Relaxed structures from a DFT study of cyclo[CH2CH2CHCHCH2CHCHCH] adsorbed on Si-terminated PtSi(011) (axes b < a < c)

They can include metastable forms and reference structures, such as a clean host or a free molecule. Learned potentials proposed many of the starting structures, and made any amorphous part.

A slab (C8H11Pt48Si48), relaxed in rev-vdW-DF2 with the first 48 atoms held:
115
Lattice="13.2958 0 0 -5.9615 11.8844 0 0 0 25" pbc="T T F"
Si 6.135 1.099 6
Si 12.101 1.52 6
Si 1.321 4.07 6
Si 7.286 4.491 6
Si -3.494 7.041 6
Si 2.472 7.462 6
Si 4.988 10.012 6
Si -2.342 10.433 6
Pt 3.877 0.831 6.859
Pt 8.06 2.352 6.859
Pt -0.938 3.802 6.859
Pt 3.245 5.323 6.859
Pt 7.544 6.773 6.859
Pt -1.569 8.294 6.859
Pt 2.729 9.744 6.859
Pt 6.912 11.265 6.859
Pt 10.164 0.376 7.21
Pt 1.167 1.826 7.21
Pt 5.35 3.347 7.21
Pt 9.648 4.797 7.21
Pt 0.535 6.318 7.21
Pt 4.834 7.768 7.21
Pt -4.279 9.289 7.21
Pt 0.019 10.739 7.21
Si 7.906 0.108 8.069
Si 10.422 2.658 8.069
Si 3.091 3.079 8.069
Si 5.607 5.629 8.069
Si -1.723 6.051 8.069
Si 0.793 8.601 8.069
Si 6.758 9.022 8.069
Si -4.021 11.572 8.069
Si 4.608 0.151 9.099
Si 7.124 2.701 9.099
Si -0.206 3.122 9.099
Si 2.31 5.672 9.099
Si 8.275 6.093 9.099
Si -2.505 8.643 9.099
Si 3.461 9.065 9.099
Si 5.977 11.615 9.099
Pt 0.567 0.984 9.958
Pt 4.866 2.433 9.958
Pt 9.049 3.955 9.958
Pt 0.051 5.405 9.958
Pt 4.234 6.926 9.958
Pt 8.533 8.376 9.958
Pt -0.58 9.897 9.958
Pt 3.719 11.347 9.958
Pt 6.929 0.451 10.241
Pt -2.662 6.398 10.236
Pt 11.188 1.995 10.257
Pt 2.138 3.44 10.266
Pt 6.369 4.94 10.254
Pt 1.543 7.912 10.271
Pt 5.8 9.377 10.258
Pt -3.263 10.882 10.269
Si 8.882 1.715 11.043
Si 2.841 1.298 11.13
Si 4.132 4.614 11.106
Si 6.51 7.232 11.114
Si -0.696 7.579 11.122
Si 1.684 10.207 11.132
Si 7.799 10.551 11.109
Si -1.987 4.265 11.225
Si -0.456 1.226 12.253
Si 5.522 1.607 12.279
Si 0.663 4.574 12.302
Si 3.209 7.147 12.29
Si 9.188 7.616 12.282
Si -1.571 10.144 12.296
Si 4.383 10.488 12.283
Si 8.124 4.16 12.412
Pt 10.452 0.941 12.808
Pt 1.524 2.4 13.038
Pt 5.713 3.944 13.001
Pt 10.024 5.488 12.974
Pt 7.777 1.889 13.099
Pt 0.879 6.889 13.054
Pt 5.199 8.337 13.055
Pt -3.905 9.901 13.061
Pt 0.405 11.301 13.118
Pt 3.58 0.424 13.214
Pt 2.995 4.851 13.176
Pt 7.229 6.358 13.192
Pt -1.779 7.89 13.221
Pt 2.429 9.33 13.226
Pt 6.68 10.796 13.173
Pt -1.275 3.367 13.364
Si 3.819 2.718 14.14
Si -1.101 5.665 14.085
Si 2.693 11.696 14.105
Si 1.273 0.169 14.161
Si 4.953 6.065 14.16
Si 7.481 8.642 14.155
Si 0.157 9.08 14.175
Si 10.559 2.17 14.904
H 7.394 2.34 15.356
H 9.049 4.077 15.566
H 5.379 11.766 15.617
C 9.198 0.027 15.963
C 10.642 0.624 16.039
C 9.313 3.103 16.007
C 8.009 2.32 16.284
H 3.253 10.894 16.399
H 7.186 0.378 16.717
C 8.173 0.87 16.75
H 7.412 2.874 17.033
C 10.126 3.324 17.263
H 12.201 0.82 17.509
C 11.108 0.979 17.465
H 10.105 4.336 17.681
H 8.478 0.867 17.812
C 10.848 2.391 17.91
H 10.691 0.265 18.204
H 11.346 2.687 18.839

A slab (C8H11Pt48Si48), relaxed in rev-vdW-DF2 with the first 48 atoms held:
115
Lattice="13.2958 0 0 -5.9615 11.8844 0 0 0 25" pbc="T T F"
Si 6.135 1.099 6
Si 12.101 1.52 6
Si 1.321 4.07 6
Si 7.286 4.491 6
Si -3.494 7.041 6
Si 2.472 7.462 6
Si 4.988 10.012 6
Si -2.342 10.433 6
Pt 3.877 0.831 6.859
Pt 8.06 2.352 6.859
Pt -0.938 3.802 6.859
Pt 3.245 5.323 6.859
Pt 7.544 6.773 6.859
Pt -1.569 8.294 6.859
Pt 2.729 9.744 6.859
Pt 6.912 11.265 6.859
Pt 10.164 0.376 7.21
Pt 1.167 1.826 7.21
Pt 5.35 3.347 7.21
Pt 9.648 4.797 7.21
Pt 0.535 6.318 7.21
Pt 4.834 7.768 7.21
Pt -4.279 9.289 7.21
Pt 0.019 10.739 7.21
Si 7.906 0.108 8.069
Si 10.422 2.658 8.069
Si 3.091 3.079 8.069
Si 5.607 5.629 8.069
Si -1.723 6.051 8.069
Si 0.793 8.601 8.069
Si 6.758 9.022 8.069
Si -4.021 11.572 8.069
Si 4.608 0.151 9.099
Si 7.124 2.701 9.099
Si -0.206 3.122 9.099
Si 2.31 5.672 9.099
Si 8.275 6.093 9.099
Si -2.505 8.643 9.099
Si 3.461 9.065 9.099
Si 5.977 11.615 9.099
Pt 0.567 0.984 9.958
Pt 4.866 2.433 9.958
Pt 9.049 3.955 9.958
Pt 0.051 5.405 9.958
Pt 4.234 6.926 9.958
Pt 8.533 8.376 9.958
Pt -0.58 9.897 9.958
Pt 3.719 11.347 9.958
Pt 6.94 0.464 10.25
Pt 6.373 4.94 10.244
Pt -2.659 6.402 10.234
Pt 11.163 2 10.261
Pt 2.14 3.437 10.264
Pt 1.544 7.906 10.259
Pt 5.804 9.377 10.259
Pt -3.261 10.88 10.266
Si 2.856 1.297 11.131
Si 4.13 4.617 11.1
Si 6.514 7.233 11.109
Si -0.693 7.58 11.119
Si 1.706 10.202 11.101
Si 7.805 10.55 11.113
Si 8.843 1.734 11.162
Si -1.984 4.264 11.213
Si -0.425 1.221 12.243
Si 5.587 1.608 12.295
Si 0.679 4.575 12.294
Si 3.227 7.136 12.285
Si 9.196 7.624 12.284
Si -1.557 10.149 12.294
Si 4.417 10.481 12.254
Si 8.139 4.169 12.398
Pt 10.502 0.928 12.826
Pt 5.723 3.947 12.943
Pt 1.545 2.405 13.039
Pt 10.041 5.5 12.967
Pt 0.888 6.889 13.036
Pt 0.457 11.309 13.041
Pt 5.212 8.338 13.052
Pt -3.888 9.906 13.067
Pt 3.613 0.423 13.208
Pt 3.002 4.855 13.18
Pt 7.236 6.365 13.187
Pt -1.765 7.903 13.219
Pt 2.446 9.309 13.198
Pt 6.703 10.798 13.188
Pt -1.248 3.364 13.339
Pt 7.849 1.948 13.385
Si 2.773 11.621 14.049
Si 3.832 2.724 14.124
Si -1.075 5.669 14.074
Si 1.306 0.176 14.159
Si 4.962 6.072 14.161
Si 7.492 8.642 14.163
Si 0.179 9.09 14.168
Si 10.503 2.248 14.855
H 7.346 3.922 15.285
C 7.96 3.051 15.54
H 6.178 1.923 15.617
C 7.269 1.851 15.702
H 9.562 4.418 15.756
C 9.366 3.353 15.945
C 3.118 11.874 15.932
H 11.233 0.143 16.054
C 10.373 0.824 16.157
C 7.765 0.614 16.432
H 3.242 10.894 16.426
H 1.015 11.732 16.354
C 9.704 2.957 17.409
H 7.847 0.853 17.51
C 10.425 1.575 17.499
H 11.485 1.738 17.752
H 10.349 3.737 17.839
H 8.78 2.955 18.009
H 10.002 0.968 18.318

A slab (C8H11Pt48Si48), relaxed in rev-vdW-DF2 with the first 48 atoms held:
115
Lattice="13.2958 0 0 -5.9615 11.8844 0 0 0 25" pbc="T T F"
Si 6.135 1.099 6
Si 12.101 1.52 6
Si 1.321 4.07 6
Si 7.286 4.491 6
Si -3.494 7.041 6
Si 2.472 7.462 6
Si 4.988 10.012 6
Si -2.342 10.433 6
Pt 3.877 0.831 6.859
Pt 8.06 2.352 6.859
Pt -0.938 3.802 6.859
Pt 3.245 5.323 6.859
Pt 7.544 6.773 6.859
Pt -1.569 8.294 6.859
Pt 2.729 9.744 6.859
Pt 6.912 11.265 6.859
Pt 10.164 0.376 7.21
Pt 1.167 1.826 7.21
Pt 5.35 3.347 7.21
Pt 9.648 4.797 7.21
Pt 0.535 6.318 7.21
Pt 4.834 7.768 7.21
Pt -4.279 9.289 7.21
Pt 0.019 10.739 7.21
Si 7.906 0.108 8.069
Si 10.422 2.658 8.069
Si 3.091 3.079 8.069
Si 5.607 5.629 8.069
Si -1.723 6.051 8.069
Si 0.793 8.601 8.069
Si 6.758 9.022 8.069
Si -4.021 11.572 8.069
Si 4.608 0.151 9.099
Si 7.124 2.701 9.099
Si -0.206 3.122 9.099
Si 2.31 5.672 9.099
Si 8.275 6.093 9.099
Si -2.505 8.643 9.099
Si 3.461 9.065 9.099
Si 5.977 11.615 9.099
Pt 0.567 0.984 9.958
Pt 4.866 2.433 9.958
Pt 9.049 3.955 9.958
Pt 0.051 5.405 9.958
Pt 4.234 6.926 9.958
Pt 8.533 8.376 9.958
Pt -0.58 9.897 9.958
Pt 3.719 11.347 9.958
Pt 6.952 0.471 10.26
Pt 11.175 1.968 10.265
Pt 2.133 3.447 10.268
Pt 6.358 4.939 10.259
Pt -2.674 6.414 10.267
Pt 1.55 7.911 10.252
Pt 5.805 9.387 10.26
Pt -3.269 10.873 10.255
Si 2.85 1.29 11.081
Si 8.944 1.636 11.125
Si -1.968 4.27 11.123
Si 4.104 4.636 11.125
Si 6.526 7.241 11.111
Si -0.682 7.581 11.115
Si 1.697 10.212 11.121
Si 7.797 10.548 11.124
Si -0.443 1.194 12.29
Si 5.551 1.647 12.29
Si 8.047 4.198 12.278
Si 0.721 4.598 12.289
Si 3.242 7.153 12.298
Si 9.211 7.59 12.287
Si -1.561 10.122 12.284
Si 4.385 10.553 12.288
Pt 10.533 0.98 13.047
Pt 1.542 2.391 13.037
Pt 5.709 3.972 13.025
Pt 10.029 5.396 13.046
Pt 0.911 6.916 13.008
Pt 5.225 8.354 13.037
Pt -3.887 9.893 13.032
Pt 0.401 11.347 13.054
Pt 3.579 0.42 13.163
Pt 7.84 1.911 13.207
Pt -1.224 3.382 13.194
Pt 7.274 6.381 13.206
Pt -1.782 7.832 13.202
Pt 2.433 9.334 13.202
Pt 6.684 10.789 13.203
Pt 2.998 4.875 13.302
Si 1.292 0.152 14.149
Si 3.828 2.711 14.057
Si 5.016 6.117 14.119
Si 9.79 3.148 14.173
Si -0.999 5.677 14.162
Si 7.512 8.662 14.178
Si 0.157 9.072 14.168
Si 2.67 11.628 14.164
C 2.975 5.17 15.554
H 2.006 5.676 15.659
C 4.121 6.16 15.809
H 3.671 7.17 15.794
C 3.938 2.762 15.978
H 5.838 1.795 16.201
H 3.527 1.799 16.327
C 5.386 2.786 16.344
H 1.94 3.453 16.252
H 6.916 5.672 16.302
C 2.953 3.874 16.359
C 6.266 3.726 16.741
H 7.287 3.34 16.856
C 6.233 5.195 17.04
C 4.95 6.024 17.096
H 3.077 4.112 17.434
H 5.258 7.041 17.39
H 4.3 5.665 17.913
H 6.758 5.33 18.003

A slab (C8H11Pt48Si48), relaxed in rev-vdW-DF2 with the first 48 atoms held:
115
Lattice="13.2958 0 0 -5.9615 11.8844 0 0 0 25" pbc="T T F"
Si 6.135 1.099 6
Si 12.101 1.52 6
Si 1.321 4.07 6
Si 7.286 4.491 6
Si -3.494 7.041 6
Si 2.472 7.462 6
Si 4.988 10.012 6
Si -2.342 10.433 6
Pt 3.877 0.831 6.859
Pt 8.06 2.352 6.859
Pt -0.938 3.802 6.859
Pt 3.245 5.323 6.859
Pt 7.544 6.773 6.859
Pt -1.569 8.294 6.859
Pt 2.729 9.744 6.859
Pt 6.912 11.265 6.859
Pt 10.164 0.376 7.21
Pt 1.167 1.826 7.21
Pt 5.35 3.347 7.21
Pt 9.648 4.797 7.21
Pt 0.535 6.318 7.21
Pt 4.834 7.768 7.21
Pt -4.279 9.289 7.21
Pt 0.019 10.739 7.21
Si 7.906 0.108 8.069
Si 10.422 2.658 8.069
Si 3.091 3.079 8.069
Si 5.607 5.629 8.069
Si -1.723 6.051 8.069
Si 0.793 8.601 8.069
Si 6.758 9.022 8.069
Si -4.021 11.572 8.069
Si 4.608 0.151 9.099
Si 7.124 2.701 9.099
Si -0.206 3.122 9.099
Si 2.31 5.672 9.099
Si 8.275 6.093 9.099
Si -2.505 8.643 9.099
Si 3.461 9.065 9.099
Si 5.977 11.615 9.099
Pt 0.567 0.984 9.958
Pt 4.866 2.433 9.958
Pt 9.049 3.955 9.958
Pt 0.051 5.405 9.958
Pt 4.234 6.926 9.958
Pt 8.533 8.376 9.958
Pt -0.58 9.897 9.958
Pt 3.719 11.347 9.958
Pt 11.178 1.971 10.241
Pt -3.267 10.885 10.248
Pt 6.954 0.469 10.264
Pt 2.136 3.443 10.276
Pt 6.358 4.936 10.257
Pt -2.677 6.414 10.259
Pt 1.548 7.908 10.262
Pt 5.799 9.386 10.274
Si 2.854 1.299 11.119
Si 8.938 1.648 11.102
Si -1.968 4.269 11.119
Si 4.13 4.606 11.128
Si 6.512 7.235 11.098
Si -0.68 7.574 11.12
Si 1.703 10.209 11.118
Si 7.769 10.579 11.123
Si -0.419 1.201 12.3
Si 5.544 1.655 12.28
Si 8.064 4.194 12.287
Si 0.726 4.59 12.296
Si 3.241 7.133 12.297
Si 9.217 7.585 12.291
Si -1.564 10.131 12.269
Si 4.39 10.523 12.291
Pt 10.52 0.973 12.956
Pt 5.743 3.956 13.034
Pt 0.915 6.908 13.038
Pt -3.899 9.916 12.971
Pt 0.404 11.339 13.038
Pt 1.548 2.381 13.084
Pt 10.034 5.402 13.051
Pt 5.219 8.329 13.083
Pt 3.624 0.436 13.204
Pt 7.836 1.901 13.193
Pt -1.237 3.383 13.199
Pt 3.02 4.835 13.212
Pt 7.253 6.38 13.18
Pt -1.78 7.841 13.203
Pt 2.443 9.315 13.191
Pt 6.656 10.815 13.309
Si 7.534 8.707 14.106
Si 2.66 11.627 14.129
Si 1.397 0.118 14.15
Si 3.851 2.708 14.186
Si 9.782 3.13 14.161
Si -0.992 5.679 14.163
Si 4.965 6.089 14.151
Si 0.165 9.079 14.164
H 11.995 0.586 15.238
C 6.527 11.513 15.457
H -3.439 9.533 15.759
H 4.568 10.86 15.949
C -5.338 11.846 15.899
H 8.422 7.507 15.989
C 7.959 8.509 15.96
H 0.623 0.968 16.36
C 5.583 10.787 16.396
C -4.259 9.484 16.496
C 6.668 8.434 16.718
C 5.722 9.376 16.879
C -4.671 10.899 16.909
H 6.452 7.463 17.175
H -3.757 11.396 17.276
H 5.502 11.426 17.307
H -3.826 9.011 17.396
H 4.857 9.074 17.482
H -5.345 10.831 17.782

A slab (C8H11Pt48Si48), relaxed in rev-vdW-DF2 with the first 48 atoms held:
115
Lattice="13.2958 0 0 -5.9615 11.8844 0 0 0 25" pbc="T T F"
Si 6.135 1.099 6
Si 12.101 1.52 6
Si 1.321 4.07 6
Si 7.286 4.491 6
Si -3.494 7.041 6
Si 2.472 7.462 6
Si 4.988 10.012 6
Si -2.342 10.433 6
Pt 3.877 0.831 6.859
Pt 8.06 2.352 6.859
Pt -0.938 3.802 6.859
Pt 3.245 5.323 6.859
Pt 7.544 6.773 6.859
Pt -1.569 8.294 6.859
Pt 2.729 9.744 6.859
Pt 6.912 11.265 6.859
Pt 10.164 0.376 7.21
Pt 1.167 1.826 7.21
Pt 5.35 3.347 7.21
Pt 9.648 4.797 7.21
Pt 0.535 6.318 7.21
Pt 4.834 7.768 7.21
Pt -4.279 9.289 7.21
Pt 0.019 10.739 7.21
Si 7.906 0.108 8.069
Si 10.422 2.658 8.069
Si 3.091 3.079 8.069
Si 5.607 5.629 8.069
Si -1.723 6.051 8.069
Si 0.793 8.601 8.069
Si 6.758 9.022 8.069
Si -4.021 11.572 8.069
Si 4.608 0.151 9.099
Si 7.124 2.701 9.099
Si -0.206 3.122 9.099
Si 2.31 5.672 9.099
Si 8.275 6.093 9.099
Si -2.505 8.643 9.099
Si 3.461 9.065 9.099
Si 5.977 11.615 9.099
Pt 0.567 0.984 9.958
Pt 4.866 2.433 9.958
Pt 9.049 3.955 9.958
Pt 0.051 5.405 9.958
Pt 4.234 6.926 9.958
Pt 8.533 8.376 9.958
Pt -0.58 9.897 9.958
Pt 3.719 11.347 9.958
Pt 6.952 0.472 10.26
Pt 11.176 1.969 10.265
Pt 2.131 3.442 10.265
Pt 6.358 4.942 10.259
Pt -2.674 6.414 10.267
Pt 1.55 7.912 10.252
Pt 5.806 9.385 10.26
Pt -3.27 10.874 10.256
Si 2.85 1.289 11.088
Si 8.946 1.636 11.122
Si -1.968 4.27 11.124
Si 4.099 4.639 11.121
Si 6.524 7.242 11.119
Si -0.683 7.583 11.114
Si 1.698 10.212 11.121
Si 7.797 10.548 11.125
Si -0.44 1.195 12.291
Si 5.552 1.645 12.289
Si 8.049 4.199 12.276
Si 0.72 4.596 12.289
Si 3.248 7.15 12.3
Si 9.208 7.59 12.289
Si -1.562 10.126 12.286
Si 4.39 10.548 12.289
Pt 10.537 0.977 13.045
Pt 1.544 2.39 13.042
Pt 5.709 3.972 13.005
Pt 10.027 5.397 13.047
Pt 0.909 6.918 13
Pt 5.227 8.35 13.043
Pt -3.886 9.895 13.034
Pt 0.403 11.345 13.053
Pt 3.583 0.426 13.178
Pt 7.842 1.907 13.204
Pt -1.224 3.382 13.197
Pt 7.271 6.384 13.219
Pt -1.785 7.833 13.2
Pt 2.435 9.332 13.201
Pt 6.688 10.791 13.206
Pt 2.992 4.879 13.299
Si 3.836 2.723 14.063
Si 5.022 6.09 14.15
Si 1.294 0.154 14.153
Si 9.789 3.145 14.17
Si -0.999 5.679 14.158
Si 7.512 8.662 14.177
Si 0.159 9.07 14.166
Si 2.674 11.626 14.161
H 3.537 7.215 15.549
C 2.907 5.191 15.552
H 1.917 5.661 15.651
H 6.141 2.465 15.815
C 4.013 6.238 15.769
C 3.998 2.852 15.982
H 1.93 3.393 16.133
C 5.432 3.16 16.284
C 2.903 3.875 16.331
H 3.734 1.861 16.394
H 5.568 7.124 16.934
C 5.976 4.157 17.004
H 7.072 4.204 17.012
C 4.73 6.427 17.113
H 2.909 4.092 17.415
C 5.264 5.177 17.845
H 4.048 6.953 17.806
H 4.439 4.696 18.388
H 5.958 5.531 18.623
